Relaxed structures from a DFT study of Na on Sn's site in free-standing monolayer 1T-SnS2

They can include metastable forms and reference structures, such as a clean host or a free molecule. Learned potentials proposed many of the starting structures, and made any amorphous part.

A slab (NaS72Sn35, charge -1), relaxed in HSE06:
108
Lattice="21.9573 0 0 -10.9787 19.0156 0 0 0 19" pbc="T T F"
S 19.876 1.189 7.78
S 10.967 16.619 7.776
S 7.23 16.851 7.914
S 2.2 1.271 7.958
S 18.14 4.373 7.981
S 12.856 13.522 7.978
S 12.782 1.056 8.146
S 16.382 1.063 8.055
S 14.602 4.244 8.14
S 7.305 10.541 8.15
S 10.976 10.523 8.141
S 5.429 13.689 8.088
S 9.111 13.655 8.055
S 3.591 16.872 8.086
S 5.601 1.063 8.17
S 9.18 1.054 8.18
S 0.056 4.138 8.197
S 10.996 4.235 8.172
S 3.721 4.32 8.172
S 7.388 4.266 8.154
S -1.823 7.389 8.197
S 1.817 7.376 8.211
S 5.502 7.424 8.184
S 9.165 7.405 8.174
S 12.813 7.398 8.178
S 16.454 7.429 8.187
S -0.021 10.548 8.214
S 3.625 10.536 8.181
S 14.66 10.535 8.186
S -3.666 10.56 8.227
S -5.491 13.742 8.193
S -1.854 13.723 8.211
S 1.779 13.704 8.168
S -3.682 16.902 8.206
S -0.041 16.887 8.177
S -7.366 16.997 8.193
Na 0.004 0.001 8.977
Sn 19.929 3.173 9.168
Sn 12.712 15.673 9.163
Sn 9.151 15.915 9.362
Sn 7.38 18.983 9.363
Sn 16.438 3.137 9.529
Sn 7.3 12.688 9.542
Sn 10.936 12.667 9.529
Sn 5.492 15.847 9.486
Sn 3.659 18.993 9.54
Sn 3.635 0.171 9.628
Sn 1.965 3.062 9.627
Sn 5.58 3.222 9.571
Sn 9.191 3.172 9.629
Sn 12.819 3.159 9.614
Sn 0.008 6.274 9.648
Sn 10.99 6.345 9.633
Sn 14.638 6.335 9.626
Sn 18.284 6.343 9.611
Sn 7.342 6.373 9.631
Sn 5.487 9.511 9.624
Sn 9.145 9.522 9.617
Sn 12.805 9.51 9.626
Sn 3.644 12.671 9.597
Sn 14.635 12.664 9.607
Sn 1.816 15.836 9.594
Sn -5.541 15.886 9.642
Sn 0.002 19.012 9.619
Sn 7.323 0.028 9.652
Sn 3.686 6.328 9.656
Sn -1.829 9.489 9.667
Sn 1.817 9.482 9.655
Sn 16.46 9.504 9.666
Sn -3.676 12.687 9.664
Sn -0.016 12.668 9.658
Sn -1.858 15.848 9.65
S 9.06 17.907 10.792
S 18.372 2.119 10.857
S -1.849 5.12 10.941
S 7.33 14.796 10.905
S -7.47 14.856 10.937
S 11.023 14.852 10.854
S 5.5 17.965 10.905
S 14.665 2.099 11.028
S 16.471 5.242 11.032
S 5.485 11.627 11.041
S 12.776 11.645 11.03
S 9.151 11.651 11.03
S 3.669 14.796 11.008
S 1.832 17.953 11.037
S 11.021 2.114 11.08
S 7.404 2.154 11.082
S 3.921 2.263 11.107
S 1.831 5.207 11.073
S 5.568 5.333 11.084
S 9.181 5.3 11.078
S 12.823 5.279 11.075
S -3.663 8.421 11.107
S -0.012 8.408 11.107
S 3.66 8.441 11.096
S 14.627 8.445 11.097
S 7.341 8.487 11.084
S 10.984 8.465 11.076
S -5.518 11.635 11.105
S -1.846 11.613 11.114
S 1.826 11.612 11.087
S -3.704 14.803 11.102
S -0.01 14.792 11.084
S -5.552 17.996 11.07
S -1.838 17.964 11.091
S 0.633 1.567 11.224
S -9.306 18.776 11.222

A slab (NaS72Sn35, net moment 1 μB), relaxed in r2SCAN+rVV10:
108
Lattice="21.931 0 0 -10.9655 18.9928 0 0 0 19" pbc="T T F"
Na 10.805 18.976 7.264
S 1.992 1.114 8.448
S 19.718 1.263 8.373
S 5.719 1.153 8.488
S 10.905 16.615 8.475
S -7.243 16.888 8.52
S 0.01 4.222 8.576
S 3.72 4.279 8.619
S 18.191 4.332 8.636
S 7.284 16.85 8.626
S 9.2 1.067 8.729
S 16.31 1.063 8.654
S 7.365 4.271 8.72
S 14.572 4.256 8.736
S -1.834 7.403 8.713
S 1.836 7.39 8.726
S 9.095 13.597 8.694
S -5.467 13.682 8.716
S 12.821 13.668 8.737
S -3.615 16.871 8.693
S 3.625 16.873 8.742
S 12.763 1.063 8.761
S 10.97 4.244 8.773
S 5.497 7.398 8.77
S 9.146 7.402 8.794
S 12.781 7.406 8.793
S 16.417 7.427 8.755
S -3.652 10.548 8.763
S 0.008 10.547 8.768
S 3.658 10.539 8.791
S 7.294 10.522 8.795
S 10.966 10.539 8.792
S 14.615 10.554 8.788
S -1.81 13.698 8.755
S 1.827 13.703 8.778
S 5.466 13.687 8.759
S 0.012 16.881 8.768
Sn 3.855 0.096 9.667
Sn 1.855 3.113 9.929
Sn 20.035 3.138 9.949
Sn 18.259 0.053 9.973
Sn 9.164 15.789 9.991
Sn 5.517 3.195 10.098
Sn 16.417 3.184 10.132
Sn -0.007 6.304 10.134
Sn -5.491 15.817 10.12
Sn 12.731 15.836 10.055
Sn -3.6 18.988 10.13
Sn 10.98 0.002 10.236
Sn 14.612 0.009 10.204
Sn 9.154 3.174 10.215
Sn 12.787 3.172 10.235
Sn 3.653 6.313 10.179
Sn 7.317 6.342 10.241
Sn 14.614 6.349 10.238
Sn 18.26 6.336 10.178
Sn -5.486 9.503 10.24
Sn -1.825 9.486 10.218
Sn 1.823 9.482 10.236
Sn -7.305 12.674 10.237
Sn -3.652 12.662 10.216
Sn 0.003 12.652 10.242
Sn 3.654 12.658 10.249
Sn 7.308 12.655 10.231
Sn 10.958 12.663 10.222
Sn -1.819 15.815 10.207
Sn 1.833 15.819 10.235
Sn 5.482 15.835 10.174
Sn 10.968 6.343 10.263
Sn 5.48 9.487 10.262
Sn 9.135 9.501 10.269
Sn 12.794 9.512 10.271
S 21.843 0.029 10.672
S 3.617 1.976 11.399
S -0.093 1.96 11.486
S 18.256 2.127 11.509
S 1.797 5.128 11.546
S -5.601 18.01 11.455
S 9.206 18.119 11.529
S 7.273 2.095 11.606
S -1.799 5.184 11.55
S 5.457 5.221 11.649
S -7.257 14.802 11.63
S -3.669 14.803 11.646
S 10.875 14.797 11.615
S 7.363 14.859 11.601
S 5.554 17.964 11.587
S 10.952 2.113 11.702
S 14.627 2.124 11.665
S 9.126 5.265 11.708
S 12.793 5.277 11.711
S 16.448 5.267 11.655
S -3.639 8.413 11.68
S 0.001 8.384 11.663
S 3.636 8.389 11.696
S 7.297 8.422 11.732
S 10.962 8.445 11.736
S 14.623 8.448 11.723
S -5.47 11.613 11.696
S -1.828 11.597 11.694
S 1.827 11.591 11.711
S 5.485 11.615 11.719
S 9.133 11.614 11.713
S 12.784 11.638 11.714
S 0 14.773 11.698
S 3.674 14.784 11.69
S -1.854 17.944 11.669
S 1.841 17.939 11.697

A slab (NaS72Sn35, net moment 1 μB), relaxed in HSE06:
108
Lattice="21.9573 0 0 -10.9787 19.0156 0 0 0 19" pbc="T T F"
Na 10.817 19.001 7.309
S 19.707 1.282 8.315
S 2.035 1.146 8.358
S 5.758 1.171 8.436
S 10.896 16.577 8.381
S 0.006 4.226 8.537
S -7.241 16.918 8.469
S 16.315 1.071 8.622
S 3.74 4.295 8.579
S 18.202 4.346 8.605
S 9.094 13.588 8.648
S 7.279 16.873 8.583
S 9.22 1.074 8.706
S 12.777 1.068 8.741
S 7.384 4.282 8.697
S 14.584 4.265 8.719
S -1.839 7.412 8.685
S 1.838 7.398 8.696
S 5.508 7.406 8.745
S 16.432 7.438 8.735
S -3.659 10.559 8.737
S 0.007 10.557 8.739
S -5.472 13.698 8.68
S -1.812 13.714 8.724
S 1.827 13.717 8.747
S 5.466 13.699 8.725
S 12.834 13.66 8.693
S -3.612 16.894 8.657
S 0.013 16.903 8.74
S 3.625 16.894 8.711
S 10.986 4.252 8.76
S 9.16 7.409 8.779
S 12.796 7.415 8.78
S 3.66 10.547 8.763
S 7.3 10.524 8.768
S 10.976 10.542 8.769
S 14.631 10.564 8.767
Sn 3.885 0.111 9.572
Sn 18.273 0.059 9.915
Sn 1.87 3.12 9.854
Sn 20.05 3.142 9.893
Sn 9.164 15.789 9.91
Sn 5.531 3.205 10.049
Sn 12.728 15.839 9.972
Sn 16.432 3.191 10.091
Sn -0.009 6.308 10.085
Sn 3.659 6.322 10.133
Sn 18.278 6.346 10.137
Sn -5.499 15.841 10.062
Sn 5.483 15.852 10.121
Sn -3.595 19.011 10.082
Sn 10.996 0.003 10.199
Sn 14.627 0.01 10.163
Sn 9.168 3.18 10.183
Sn 12.803 3.177 10.207
Sn 7.328 6.351 10.207
Sn 10.982 6.353 10.237
Sn 14.631 6.36 10.209
Sn -5.494 9.516 10.202
Sn -1.828 9.498 10.174
Sn 1.823 9.492 10.191
Sn 5.484 9.496 10.221
Sn 9.143 9.51 10.235
Sn 12.809 9.525 10.239
Sn -7.314 12.692 10.193
Sn -3.657 12.679 10.169
Sn 0.001 12.667 10.196
Sn 3.654 12.671 10.202
Sn 7.31 12.663 10.181
Sn 10.964 12.671 10.174
Sn -1.82 15.834 10.159
Sn 1.834 15.837 10.19
S 21.854 0.033 10.608
S 3.626 1.974 11.311
S -0.103 1.953 11.402
S 18.274 2.131 11.445
S -5.604 18.041 11.371
S 9.21 18.149 11.443
S 7.282 2.098 11.546
S 1.802 5.123 11.472
S -1.801 5.185 11.483
S 10.87 14.811 11.533
S 7.369 14.876 11.523
S 5.563 17.985 11.518
S 14.645 2.126 11.614
S 5.462 5.226 11.592
S 16.469 5.275 11.604
S -3.643 8.424 11.624
S 0 8.391 11.602
S 3.637 8.397 11.637
S -5.475 11.63 11.638
S -1.832 11.612 11.632
S -7.264 14.826 11.554
S -3.674 14.824 11.578
S -0.001 14.79 11.637
S 3.677 14.801 11.627
S -1.853 17.965 11.61
S 1.845 17.959 11.641
S 10.966 2.115 11.656
S 9.136 5.272 11.663
S 12.809 5.285 11.669
S 7.302 8.433 11.682
S 10.974 8.458 11.691
S 14.642 8.462 11.676
S 1.827 11.604 11.65
S 5.487 11.628 11.659
S 9.136 11.626 11.655
S 12.796 11.656 11.657

A slab (NaS72Sn35, charge +2, net moment 3 μB), relaxed in HSE06:
108
Lattice="21.9573 0 0 -10.9787 19.0156 0 0 0 19" pbc="T T F"
Na 0.271 0.166 6.17
S 11.002 16.709 7.335
S 12.872 13.501 7.412
S 10.982 10.499 7.632
S -5.452 13.712 7.647
S 9.125 13.673 7.56
S 7.248 16.946 7.58
S 12.803 1.044 7.731
S 5.578 1.135 7.7
S 9.175 1.051 7.738
S 16.443 1.062 7.718
S 10.999 4.217 7.733
S 14.634 4.21 7.728
S 18.246 4.228 7.671
S 9.167 7.378 7.722
S 12.824 7.364 7.703
S 16.49 7.363 7.722
S -3.625 10.514 7.736
S 7.317 10.531 7.697
S 14.685 10.488 7.657
S -1.816 13.709 7.738
S 1.819 13.698 7.74
S 5.466 13.703 7.672
S -3.665 16.919 7.728
S -0.013 16.883 7.744
S 3.63 16.888 7.705
S -7.338 17.033 7.67
S 3.723 4.195 7.794
S 7.362 4.237 7.763
S -1.786 7.314 7.791
S 1.839 7.314 7.822
S 5.503 7.375 7.766
S 0.015 10.508 7.776
S 3.653 10.517 7.758
S 20.258 0.965 8.05
S 0.077 4.032 7.953
S 1.614 0.852 8.613
Sn 12.767 15.621 8.604
Sn 9.186 15.903 8.866
Sn 10.962 12.639 9
Sn 14.667 12.617 9.049
Sn 3.869 0.144 9.124
Sn 19.935 3.172 9.087
Sn 9.167 9.511 9.145
Sn 12.821 9.492 9.12
Sn 7.338 12.686 9.094
Sn -5.493 15.812 9.103
Sn 5.492 15.817 9.1
Sn 16.408 3.149 9.197
Sn 9.21 3.171 9.202
Sn 12.811 3.156 9.192
Sn 11.003 6.339 9.184
Sn 14.637 6.332 9.176
Sn 18.282 6.336 9.195
Sn 7.375 6.371 9.211
Sn -1.812 9.478 9.223
Sn 1.843 9.488 9.243
Sn 5.517 9.52 9.195
Sn 16.481 9.481 9.167
Sn -3.643 12.649 9.16
Sn 0.011 12.649 9.211
Sn 3.667 12.658 9.178
Sn -1.821 15.814 9.193
Sn 1.831 15.814 9.184
Sn -3.588 19.008 9.191
Sn 0.017 18.993 9.193
Sn 3.632 18.986 9.171
Sn 7.23 18.974 9.159
Sn 2.068 3.181 9.313
Sn 5.623 3.232 9.271
Sn 0.018 6.295 9.285
Sn 3.717 6.366 9.256
S 11.068 14.881 10.311
S 9.244 18.021 10.327
S -7.447 14.842 10.372
S 9.195 11.666 10.544
S 12.803 11.658 10.495
S 7.419 14.858 10.466
S 14.626 2.081 10.647
S 18.266 2.101 10.637
S 12.826 5.276 10.636
S 16.473 5.264 10.63
S 7.361 8.482 10.642
S 11.004 8.471 10.601
S 14.641 8.455 10.608
S -5.506 11.629 10.582
S -1.834 11.603 10.65
S 5.534 11.647 10.609
S -3.701 14.784 10.603
S 0 14.769 10.65
S 3.69 14.776 10.607
S -5.562 17.943 10.608
S 1.825 17.93 10.641
S 5.467 17.916 10.605
S 7.394 2.085 10.667
S 11.002 2.091 10.652
S -1.833 5.164 10.65
S 1.875 5.225 10.742
S 5.553 5.323 10.697
S 9.186 5.283 10.653
S -3.652 8.421 10.653
S 0.01 8.408 10.701
S 3.689 8.454 10.69
S 1.845 11.606 10.663
S -1.838 17.93 10.653
S 3.869 2.152 10.772
S 0.055 2.442 11.975
S 0.548 0.838 12.83

A slab (NaS72Sn35, charge +1, net moment 2 μB), relaxed in HSE06:
108
Lattice="21.9573 0 0 -10.9787 19.0156 0 0 0 19" pbc="T T F"
Na 0.132 0.072 7.214
S 2.194 1.266 8.494
S 18.144 4.324 8.649
S 5.636 1.068 8.725
S 3.743 4.345 8.724
S 12.816 13.554 8.654
S 9.204 1.056 8.824
S 12.808 1.055 8.835
S 16.43 1.058 8.783
S 0.011 4.148 8.789
S 11.002 4.236 8.831
S 14.604 4.236 8.813
S 7.403 4.274 8.771
S -1.827 7.387 8.833
S 1.828 7.398 8.834
S 5.516 7.442 8.823
S 9.17 7.409 8.831
S 12.81 7.396 8.832
S 16.451 7.423 8.825
S 10.971 10.53 8.814
S 14.653 10.537 8.825
S 7.318 10.564 8.835
S -5.496 13.742 8.836
S 5.474 13.725 8.831
S 9.133 13.7 8.786
S -3.659 16.9 8.837
S 3.645 16.893 8.831
S 7.315 16.898 8.766
S -7.383 16.95 8.795
S 20.146 1.054 8.892
S -3.66 10.565 8.871
S -0.006 10.562 8.874
S 3.648 10.563 8.861
S -1.836 13.73 8.875
S 1.814 13.725 8.869
S -0.007 16.894 8.863
S 10.987 16.927 8.91
Sn 19.913 3.233 9.92
Sn 12.756 15.628 9.931
Sn 3.695 0.151 10.092
Sn 1.976 3.125 10.091
Sn 18.294 0.012 10.189
Sn 5.587 3.226 10.154
Sn 16.41 3.165 10.234
Sn 18.274 6.365 10.247
Sn 10.945 12.628 10.238
Sn 14.649 12.643 10.249
Sn 9.155 15.834 10.196
Sn 7.346 0.028 10.261
Sn 10.986 0.001 10.299
Sn 9.188 3.176 10.273
Sn 12.803 3.168 10.292
Sn 0.018 6.307 10.26
Sn 3.696 6.348 10.26
Sn 10.987 6.343 10.297
Sn 14.63 6.344 10.282
Sn 7.344 6.368 10.273
Sn -5.49 9.507 10.305
Sn -1.823 9.503 10.315
Sn 1.827 9.498 10.313
Sn 5.493 9.513 10.297
Sn 9.145 9.503 10.292
Sn 12.81 9.497 10.283
Sn -3.661 12.686 10.317
Sn -0.005 12.674 10.335
Sn 3.65 12.674 10.31
Sn 7.309 12.668 10.266
Sn -1.84 15.849 10.315
Sn 1.822 15.84 10.31
Sn 5.487 15.845 10.258
Sn -5.507 15.878 10.264
Sn 3.648 19.012 10.266
S 3.838 2.216 11.609
S 18.329 2.157 11.608
S -1.825 5.136 11.602
S 1.825 5.165 11.646
S 11.03 14.79 11.615
S -7.442 14.865 11.608
S -5.594 18.015 11.648
S 7.355 2.147 11.691
S 10.998 2.118 11.748
S 14.652 2.11 11.728
S 5.536 5.296 11.69
S 9.164 5.291 11.73
S 12.824 5.286 11.743
S 16.483 5.269 11.694
S -3.654 8.423 11.749
S -0.006 8.398 11.748
S 3.657 8.424 11.744
S 7.332 8.465 11.748
S 10.989 8.462 11.743
S 14.64 8.452 11.745
S 5.495 11.625 11.746
S 9.152 11.631 11.729
S 12.805 11.638 11.696
S -3.709 14.812 11.75
S 3.672 14.797 11.743
S 7.339 14.807 11.694
S -1.854 17.971 11.746
S 1.838 17.962 11.747
S 5.518 17.969 11.692
S 0.601 1.478 11.773
S -5.511 11.639 11.75
S -1.843 11.613 11.775
S 1.827 11.607 11.771
S -0.013 14.794 11.772
S 8.97 17.857 11.786
S -9.406 18.799 11.772

A slab (NaS72Sn35, net moment 1 μB), relaxed in HSE06:
108
Lattice="21.9573 0 0 -10.9787 19.0156 0 0 0 19" pbc="T T F"
S 3.737 0.906 7.687
S 19.931 1.206 7.933
S 5.684 1.426 7.958
S 11.011 16.58 7.971
S 7.296 16.873 8.015
S 16.373 1.097 8.083
S 9.128 13.582 8.146
S 3.631 16.907 8.135
S 9.135 1.099 8.176
S 12.772 1.082 8.173
S 0.114 4.291 8.238
S 14.624 4.254 8.22
S 18.295 4.302 8.175
S -1.821 7.43 8.237
S -5.472 13.633 8.229
S 12.837 13.575 8.232
S -1.839 13.718 8.221
S 1.821 13.73 8.21
S 5.48 13.699 8.177
S -7.319 16.706 8.224
S -3.693 16.886 8.186
S -0.018 16.913 8.182
S 7.331 4.334 8.297
S 10.972 4.253 8.257
S 1.846 7.435 8.315
S 5.491 7.409 8.332
S 9.151 7.402 8.323
S 12.804 7.385 8.303
S 16.462 7.403 8.269
S -3.658 10.538 8.263
S 7.312 10.512 8.276
S 10.982 10.493 8.29
S 14.644 10.508 8.302
S 0.004 10.576 8.261
S 3.661 10.565 8.277
S 3.578 4.288 8.376
Na 0.093 0.026 9.024
Sn 18.314 0.045 9.377
Sn 9.186 15.799 9.405
Sn -1.792 3.114 9.53
Sn 5.513 15.865 9.542
Sn 10.992 0.008 9.627
Sn 14.643 0.014 9.58
Sn 16.495 3.171 9.605
Sn -5.518 15.727 9.641
Sn -1.832 15.836 9.63
Sn 12.732 15.753 9.589
Sn 1.839 15.858 9.624
Sn -3.606 18.993 9.598
Sn 9.157 3.199 9.691
Sn 12.822 3.171 9.671
Sn 5.49 3.266 9.748
Sn 14.651 6.324 9.727
Sn 18.303 6.325 9.687
Sn -0.038 6.391 9.705
Sn -1.836 9.519 9.711
Sn 16.471 9.479 9.744
Sn 1.823 9.552 9.74
Sn -3.66 12.644 9.699
Sn 10.978 12.625 9.684
Sn 14.629 12.62 9.743
Sn 0.001 12.694 9.683
Sn 3.666 12.706 9.673
Sn 7.325 12.668 9.651
Sn 10.99 6.337 9.762
Sn 3.67 6.426 9.794
Sn 7.343 6.378 9.795
Sn 5.495 9.542 9.752
Sn 9.158 9.503 9.765
Sn 12.815 9.479 9.772
Sn -7.436 18.769 9.867
Sn 1.801 3.414 9.972
S 0.046 2.063 10.913
S 18.317 2.068 10.987
S 7.356 14.855 10.993
S 8.947 17.827 10.999
S -9.297 17.863 11.009
S -5.455 17.991 11.041
S 5.558 17.979 10.957
S 3.662 2.054 11.079
S 7.315 2.076 11.08
S 10.974 2.091 11.107
S 14.66 2.093 11.07
S -1.821 5.241 11.084
S 16.481 5.238 11.132
S -7.332 14.741 11.135
S -3.66 14.806 11.11
S 0.002 14.825 11.099
S 3.689 14.84 11.065
S 10.915 14.752 11.056
S -1.836 17.963 11.075
S 1.847 17.972 11.063
S 12.819 5.244 11.172
S 5.487 5.3 11.242
S 9.162 5.26 11.212
S -3.642 8.428 11.165
S 10.979 8.429 11.226
S 14.651 8.413 11.207
S -0.015 8.488 11.177
S 3.666 8.524 11.226
S 7.314 8.472 11.231
S -5.47 11.595 11.181
S -1.824 11.644 11.154
S 9.134 11.625 11.161
S 12.792 11.585 11.2
S 1.834 11.674 11.155
S 5.5 11.68 11.151
S 1.822 5.456 11.313

A slab (NaS72Sn35, net moment 1 μB), relaxed in HSE06:
108
Lattice="21.9573 0 0 -10.9787 19.0156 0 0 0 19" pbc="T T F"
Na 0.121 0.07 7.341
S 2.276 1.313 8.284
S 18.125 4.35 8.547
S 12.83 13.522 8.547
S 5.667 1.08 8.594
S 19.967 1.122 8.594
S 3.769 4.368 8.594
S 10.955 16.732 8.594
S -7.376 16.948 8.65
S 16.451 1.036 8.735
S 9.213 1.06 8.717
S 12.815 1.055 8.744
S 0.011 4.153 8.65
S 11.011 4.239 8.739
S 14.609 4.231 8.728
S 7.416 4.282 8.667
S -1.835 7.392 8.716
S 1.827 7.398 8.712
S 5.524 7.449 8.717
S 9.176 7.417 8.739
S 12.813 7.398 8.743
S 16.445 7.426 8.729
S 10.969 10.537 8.729
S 14.653 10.529 8.73
S 3.642 10.556 8.744
S 7.321 10.571 8.745
S -5.495 13.731 8.716
S 1.799 13.716 8.748
S 5.453 13.721 8.724
S 9.122 13.73 8.736
S -3.658 16.899 8.711
S -0.016 16.891 8.743
S 3.631 16.878 8.723
S 7.283 16.882 8.67
S -3.668 10.56 8.762
S -0.015 10.557 8.753
S -1.844 13.724 8.753
Sn 19.904 3.215 9.77
Sn 12.737 15.63 9.77
Sn 3.704 0.155 9.923
Sn 1.987 3.129 9.922
Sn 5.596 3.232 10.039
Sn 7.349 0.026 10.143
Sn 16.422 3.133 10.149
Sn 0.015 6.303 10.131
Sn 3.696 6.352 10.144
Sn 18.272 6.355 10.142
Sn 14.639 12.647 10.143
Sn 10.925 12.656 10.15
Sn -5.513 15.878 10.131
Sn 9.197 3.177 10.172
Sn 12.816 3.161 10.204
Sn 10.992 6.346 10.203
Sn 14.634 6.336 10.192
Sn 7.349 6.377 10.172
Sn -1.826 9.498 10.198
Sn 1.824 9.498 10.192
Sn 5.493 9.522 10.189
Sn 9.145 9.519 10.205
Sn 12.804 9.506 10.192
Sn 16.461 9.504 10.207
Sn -3.667 12.685 10.198
Sn -0.008 12.673 10.212
Sn 3.651 12.677 10.191
Sn 7.305 12.695 10.177
Sn -1.842 15.847 10.191
Sn 1.825 15.839 10.19
Sn 5.495 15.85 10.172
Sn 9.149 15.942 10.177
Sn 0.014 19.012 10.188
Sn 3.667 18.995 10.175
Sn 7.401 18.968 10.177
S 0.576 1.456 11.505
S 3.832 2.213 11.461
S 18.369 2.178 11.512
S -1.811 5.133 11.47
S 1.827 5.152 11.508
S 11.071 14.82 11.513
S -7.439 14.881 11.47
S -5.602 18.022 11.508
S -9.421 18.787 11.514
S 7.355 2.147 11.578
S 10.994 2.115 11.649
S 14.645 2.115 11.647
S 5.536 5.297 11.578
S 9.164 5.291 11.631
S 16.485 5.266 11.599
S -3.65 8.422 11.641
S -0.005 8.393 11.625
S 3.648 8.417 11.628
S 7.328 8.464 11.649
S -5.51 11.644 11.642
S 1.817 11.601 11.649
S 5.472 11.605 11.639
S 9.154 11.626 11.648
S 12.803 11.644 11.6
S -3.712 14.815 11.624
S -0.024 14.79 11.649
S 3.646 14.783 11.633
S 7.303 14.758 11.609
S -1.865 17.967 11.627
S 1.807 17.953 11.638
S 5.454 17.962 11.608
S 12.821 5.287 11.651
S 10.989 8.46 11.651
S 14.639 8.452 11.652
S -1.846 11.611 11.654
S 8.998 17.872 11.659

A slab (NaS72Sn35, net moment 1 μB), relaxed in HSE06:
108
Lattice="21.9573 0 0 -10.9787 19.0156 0 0 0 19" pbc="T T F"
S 19.925 1.183 7.671
S 10.987 16.664 7.67
S 18.113 4.39 7.765
S 12.859 13.491 7.765
S 7.257 16.867 7.776
S 16.399 1.068 7.888
S 2.09 1.207 7.906
S 5.444 13.7 7.915
S 9.125 13.668 7.888
S 3.608 16.88 7.915
S 5.616 1.084 7.952
S 9.191 1.06 7.988
S 12.791 1.061 7.968
S 0.063 4.132 8.009
S 11.003 4.24 7.987
S 14.598 4.247 7.954
S 3.747 4.322 7.952
S 7.407 4.276 7.953
S -1.822 7.393 7.987
S 1.829 7.375 8.014
S 5.514 7.429 7.988
S 9.174 7.409 7.987
S 12.814 7.398 7.989
S 16.448 7.436 7.984
S 3.636 10.542 7.993
S 7.314 10.547 7.968
S 10.977 10.519 7.954
S 14.664 10.526 7.984
S -3.662 10.563 8.024
S -0.011 10.552 8.017
S -5.487 13.741 7.987
S -1.846 13.73 8.017
S 1.792 13.712 7.984
S -3.677 16.912 8.014
S -0.031 16.894 7.993
S -7.369 17.004 8.009
Sn 19.879 3.222 8.962
Sn 12.73 15.605 8.962
Na 10.931 18.988 8.96
Sn 9.156 15.906 9.232
Sn 7.375 18.992 9.232
Sn 5.499 15.852 9.323
Sn 7.359 0.029 9.447
Sn 3.736 0.177 9.393
Sn 2.022 3.147 9.393
Sn 16.419 3.146 9.35
Sn 5.621 3.245 9.373
Sn 9.209 3.18 9.44
Sn 12.82 3.163 9.436
Sn 0.003 6.296 9.436
Sn 14.636 6.341 9.437
Sn 3.705 6.359 9.447
Sn 7.359 6.385 9.44
Sn 18.271 6.365 9.401
Sn 5.495 9.524 9.437
Sn 9.15 9.521 9.436
Sn 12.809 9.504 9.437
Sn 10.934 12.646 9.35
Sn 14.648 12.641 9.4
Sn 3.653 12.678 9.416
Sn 7.306 12.69 9.367
Sn 1.827 15.84 9.416
Sn -5.525 15.87 9.436
Sn 0.017 19.013 9.437
Sn 3.664 18.998 9.367
Sn 10.997 6.349 9.453
Sn -1.825 9.5 9.463
Sn 1.824 9.497 9.462
Sn 16.465 9.506 9.467
Sn -3.664 12.685 9.463
Sn -0.006 12.674 9.467
Sn -1.842 15.847 9.462
S 18.367 2.149 10.686
S -1.847 5.13 10.73
S 7.336 14.792 10.747
S 11.045 14.831 10.685
S -7.46 14.851 10.73
S 9.051 17.903 10.681
S 5.5 17.972 10.748
S 16.479 5.255 10.836
S 12.79 11.644 10.836
S 3.675 14.799 10.835
S 11.016 2.114 10.898
S 14.661 2.106 10.855
S 7.398 2.151 10.881
S 3.922 2.265 10.89
S 1.836 5.202 10.874
S 5.562 5.331 10.881
S 9.177 5.299 10.893
S 12.825 5.283 10.894
S -3.654 8.427 10.905
S -0.006 8.405 10.905
S 3.662 8.44 10.905
S 14.635 8.45 10.905
S 7.339 8.483 10.898
S 10.988 8.465 10.894
S -5.508 11.638 10.905
S -1.839 11.615 10.917
S 1.831 11.614 10.9
S 5.489 11.628 10.862
S 9.154 11.644 10.854
S -3.703 14.809 10.905
S -0.005 14.794 10.9
S -5.555 18.004 10.874
S -1.838 17.967 10.905
S 1.836 17.955 10.862
S 0.758 1.569 11.33
S -9.241 18.887 11.33
